Relaxed structures: P63mc CdSe(11-20) on P-3m1 La2O3(01-11)

2 cells of CdSe(11-20) on 4 of La2O3(01-11), with [1-100] along [2-1-10]; the film is strained by +4.7% and −1.2% in the plane and −1.9% along its normal. The learned potential PET-MAD placed the film on the substrate, for up to three pairs of terminations. DFT then relaxed up to 6 Å on each side of the interface, with the rest of the substrate held and the rest of the film rigid, and the same atoms of each slab alone.

The interface (44 Cd, 56 La, 84 O and 44 Se atoms), relaxed in r2SCAN+rVV10:
228
Lattice="-7.8482 0 0 0 -13.9259 0 0 0 56" pbc="T T F"
O -5.888 -7.96 6.511
O -1.964 -7.96 6.511
O -3.926 -0.997 6.511
O -0.002 -0.997 6.511
La -3.929 -9.09 7.096
La -0.005 -9.09 7.096
La -5.891 -2.127 7.096
La -1.967 -2.127 7.096
O -5.881 -11.095 7.52
O -1.957 -11.095 7.52
O -7.843 -4.132 7.52
O -3.919 -4.132 7.52
La -3.926 -12.879 7.655
La -0.002 -12.879 7.655
La -5.888 -5.916 7.655
La -1.964 -5.916 7.655
O -3.924 -7.021 8.301
O 0 -7.021 8.301
O -5.886 -0.058 8.301
O -1.962 -0.058 8.301
O -7.847 -9.581 9.369
O -3.923 -9.581 9.369
O -5.885 -2.618 9.369
O -1.961 -2.618 9.369
La -5.887 -10.744 9.991
La -1.963 -10.744 9.991
La -3.925 -3.781 9.991
La -0.001 -3.781 9.991
O -3.925 -12.62 10.2
O -0.001 -12.62 10.2
O -5.888 -5.657 10.2
O -1.963 -5.657 10.2
La -3.924 -7.492 10.582
La 0 -7.492 10.582
La -5.886 -0.529 10.582
La -1.962 -0.529 10.582
O -5.884 -8.613 11.224
O -1.96 -8.613 11.224
O -7.846 -1.65 11.224
O -3.922 -1.65 11.224
O -5.886 -11.273 12.318
O -1.962 -11.273 12.318
O -3.924 -4.31 12.318
O 0 -4.31 12.318
La -3.924 -12.4 12.986
La 0 -12.4 12.986
La -5.886 -5.437 12.986
La -1.962 -5.437 12.986
O -3.924 -7.291 13.247
O 0 -7.291 13.247
O -5.886 -0.328 13.247
O -1.962 -0.328 13.247
La -5.886 -9.145 13.508
La -1.962 -9.145 13.508
La -3.924 -2.182 13.508
La 0 -2.182 13.508
O -3.924 -10.273 14.176
O 0 -10.273 14.176
O -5.886 -3.31 14.176
O -1.962 -3.31 14.176
O -3.924 -12.932 15.284
O 0 -12.932 15.284
O -5.886 -5.969 15.284
O -1.962 -5.969 15.284
La -3.924 -7.096 15.952
La 0 -7.096 15.952
La -5.886 -0.133 15.952
La -1.962 -0.133 15.952
O -5.886 -8.95 16.213
O -1.962 -8.95 16.213
O -3.924 -1.987 16.213
O 0 -1.987 16.213
La -3.924 -10.804 16.474
La 0 -10.804 16.474
La -5.886 -3.841 16.474
La -1.962 -3.841 16.474
O -5.886 -11.931 17.142
O -1.962 -11.931 17.142
O -3.924 -4.968 17.142
O 0 -4.968 17.142
O -3.924 -7.627 18.251
O 0 -7.627 18.251
O -5.886 -0.664 18.251
O -1.962 -0.664 18.251
La -5.886 -8.755 18.918
La -1.962 -8.755 18.918
La -3.924 -1.792 18.918
La 0 -1.792 18.918
O -3.924 -10.609 19.179
O 0 -10.609 19.179
O -5.886 -3.646 19.179
O -1.962 -3.646 19.179
La -5.886 -12.462 19.44
La -1.962 -12.462 19.44
La -3.924 -5.5 19.44
La 0 -5.5 19.44
O -3.924 -13.59 20.108
O 0 -13.59 20.108
O -5.886 -6.627 20.108
O -1.962 -6.627 20.108
O -5.89 -9.335 21.207
O -1.962 -9.329 21.204
O -7.847 -2.367 21.202
O -3.922 -2.379 21.209
La -3.913 -10.45 21.893
La -0.004 -10.439 21.892
La -5.904 -3.486 21.901
La -1.951 -3.484 21.897
O -0.068 -5.346 22.235
O -5.797 -12.279 22.291
O -1.914 -12.295 22.253
O -3.993 -5.3 22.31
La -5.903 -7.195 22.436
La -1.99 -7.187 22.433
La -7.822 -0.217 22.429
La -3.911 -0.241 22.435
O -3.949 -8.377 23.084
O -0.025 -8.332 23.089
O -5.873 -1.408 23.089
O -1.932 -1.382 23.078
O -7.772 -10.954 24.173
O -3.757 -10.907 24.216
O -6.116 -3.971 24.213
O -1.982 -3.964 24.212
La -5.766 -12.028 24.837
La -4.027 -5.048 24.827
O -7.704 -13.844 24.871
O -3.799 -13.777 24.916
La -1.86 -12.107 24.86
O -5.908 -6.857 24.923
O -2.161 -6.839 24.885
La -0.117 -5.183 24.897
La -2.111 -1.852 25.332
La -7.683 -8.838 25.351
La -3.804 -8.838 25.357
La -6.09 -1.886 25.355
O -4.077 -2.832 25.707
O -5.793 -9.906 25.858
O -1.758 -10.052 26.117
O -0.124 -3.203 26.269
Se -3.993 -11.241 28.169
Se -0.794 -7.586 28.228
Se -3.408 -4.266 28.249
Se -1.066 -0.547 28.162
Cd -1.566 -10.174 28.299
Cd -0.894 -3.27 28.298
Cd -3.336 -13.594 28.912
Cd -3.018 -6.629 29.064
Se -7.733 -11.083 30.223
Cd -7.636 -13.726 30.336
Cd -5.145 -10.419 30.341
Cd -4.812 -3.442 30.294
Se -4.937 -7.751 30.419
Cd -7.426 -6.809 30.399
Se -7.394 -4.156 30.377
Se -5.132 -0.787 30.411
Cd -1.122 -10.352 32.447
Se -1.086 -7.681 32.443
Cd -1.032 -3.352 32.429
Se -1.148 -0.695 32.45
Cd -3.7 -13.822 32.496
Se -3.685 -11.169 32.46
Se -3.567 -4.197 32.521
Cd -3.624 -6.85 32.556
Cd -7.621 -13.834 34.584
Se -7.593 -11.174 34.587
Cd -5.041 -10.352 34.587
Se -5.068 -7.692 34.585
Cd -7.621 -6.871 34.584
Se -7.593 -4.211 34.587
Cd -5.041 -3.389 34.587
Se -5.068 -0.729 34.585
Cd -3.697 -13.834 36.708
Se -3.669 -11.174 36.71
Cd -1.117 -10.352 36.711
Se -1.144 -7.692 36.708
Cd -3.697 -6.871 36.708
Se -3.669 -4.211 36.71
Cd -1.117 -3.389 36.711
Se -1.144 -0.729 36.708
Cd -7.621 -13.834 38.832
Se -7.593 -11.174 38.834
Cd -5.041 -10.352 38.834
Se -5.068 -7.692 38.832
Cd -7.621 -6.871 38.832
Se -7.593 -4.211 38.834
Cd -5.041 -3.389 38.834
Se -5.068 -0.729 38.832
Cd -3.697 -13.834 40.955
Se -3.669 -11.174 40.958
Cd -1.117 -10.352 40.958
Se -1.144 -7.692 40.956
Cd -3.697 -6.871 40.955
Se -3.669 -4.211 40.958
Cd -1.117 -3.389 40.958
Se -1.144 -0.729 40.956
Cd -7.621 -13.834 43.079
Se -7.593 -11.174 43.081
Cd -5.041 -10.352 43.082
Se -5.068 -7.692 43.079
Cd -7.621 -6.871 43.079
Se -7.593 -4.211 43.081
Cd -5.041 -3.389 43.082
Se -5.068 -0.729 43.079
Cd -3.692 -13.803 45.159
Se -3.668 -11.141 45.218
Cd -1.117 -10.32 45.162
Se -1.143 -7.659 45.218
Cd -3.692 -6.84 45.159
Se -3.668 -4.178 45.218
Cd -1.117 -3.357 45.162
Se -1.143 -0.696 45.218
Se -7.593 -11.129 47.299
Se -5.064 -7.647 47.298
Se -7.593 -4.166 47.299
Se -5.064 -0.684 47.298
Cd -7.634 -13.801 47.394
Cd -5.02 -10.32 47.394
Cd -7.634 -6.838 47.394
Cd -5.02 -3.357 47.394
Cd -3.272 -13.508 48.869
Cd -1.54 -10.026 48.868
Cd -3.272 -6.545 48.869
Cd -1.54 -3.063 48.868
Se -3.775 -11.081 49.57
Se -1.036 -7.599 49.568
Se -3.775 -4.118 49.57
Se -1.036 -0.636 49.568

The strained slab of P63mc CdSe(11-20) alone (44 Cd and 44 Se atoms), relaxed in r2SCAN+rVV10:
88
Lattice="-7.8482 0 0 0 -13.9259 0 0 0 34.56" pbc="T T F"
Se -3.769 -11.075 6.544
Se -1.027 -7.594 6.545
Se -3.768 -4.112 6.546
Se -1.028 -0.629 6.545
Cd -3.266 -13.502 7.244
Cd -1.533 -10.02 7.244
Cd -3.263 -6.539 7.243
Cd -1.532 -3.055 7.245
Cd -7.628 -13.791 8.719
Cd -5.014 -10.31 8.718
Cd -7.626 -6.828 8.717
Cd -5.014 -3.347 8.719
Se -7.587 -11.118 8.816
Se -5.057 -7.637 8.814
Se -7.587 -4.155 8.815
Se -5.059 -0.674 8.814
Se -3.662 -11.132 10.895
Se -1.136 -7.65 10.892
Se -3.661 -4.169 10.896
Se -1.137 -0.687 10.892
Cd -3.685 -13.792 10.951
Cd -1.111 -10.311 10.951
Cd -3.684 -6.83 10.951
Cd -1.111 -3.349 10.951
Cd -7.614 -13.824 13.03
Se -7.586 -11.164 13.033
Cd -5.034 -10.342 13.033
Se -5.061 -7.682 13.031
Cd -7.614 -6.861 13.03
Se -7.586 -4.201 13.033
Cd -5.034 -3.379 13.033
Se -5.061 -0.719 13.031
Cd -3.69 -13.824 15.154
Se -3.662 -11.164 15.156
Cd -1.11 -10.342 15.157
Se -1.137 -7.682 15.155
Cd -3.69 -6.861 15.154
Se -3.662 -4.201 15.156
Cd -1.11 -3.379 15.157
Se -1.137 -0.719 15.155
Cd -7.614 -13.824 17.278
Se -7.586 -11.164 17.28
Cd -5.034 -10.342 17.28
Se -5.061 -7.682 17.278
Cd -7.614 -6.861 17.278
Se -7.586 -4.201 17.28
Cd -5.034 -3.379 17.28
Se -5.061 -0.719 17.278
Cd -3.69 -13.824 19.401
Se -3.662 -11.164 19.404
Cd -1.11 -10.342 19.404
Se -1.137 -7.682 19.402
Cd -3.69 -6.861 19.401
Se -3.662 -4.201 19.404
Cd -1.11 -3.379 19.404
Se -1.137 -0.719 19.402
Cd -7.614 -13.824 21.525
Se -7.586 -11.164 21.527
Cd -5.034 -10.342 21.528
Se -5.061 -7.682 21.526
Cd -7.614 -6.861 21.525
Se -7.586 -4.201 21.527
Cd -5.034 -3.379 21.528
Se -5.061 -0.719 21.526
Cd -3.685 -13.792 23.605
Cd -1.111 -10.31 23.608
Cd -3.685 -6.83 23.605
Cd -1.111 -3.347 23.608
Se -3.661 -11.131 23.664
Se -1.136 -7.649 23.664
Se -3.661 -4.168 23.664
Se -1.136 -0.686 23.664
Se -7.585 -11.119 25.745
Se -5.057 -7.637 25.744
Se -7.585 -4.156 25.745
Se -5.057 -0.674 25.744
Cd -7.627 -13.791 25.84
Cd -5.013 -10.309 25.84
Cd -7.627 -6.828 25.84
Cd -5.013 -3.346 25.84
Cd -3.265 -13.498 27.315
Cd -1.533 -10.016 27.314
Cd -3.265 -6.535 27.315
Cd -1.533 -3.053 27.314
Se -3.768 -11.071 28.016
Se -1.029 -7.588 28.014
Se -3.768 -4.108 28.016
Se -1.029 -0.625 28.014
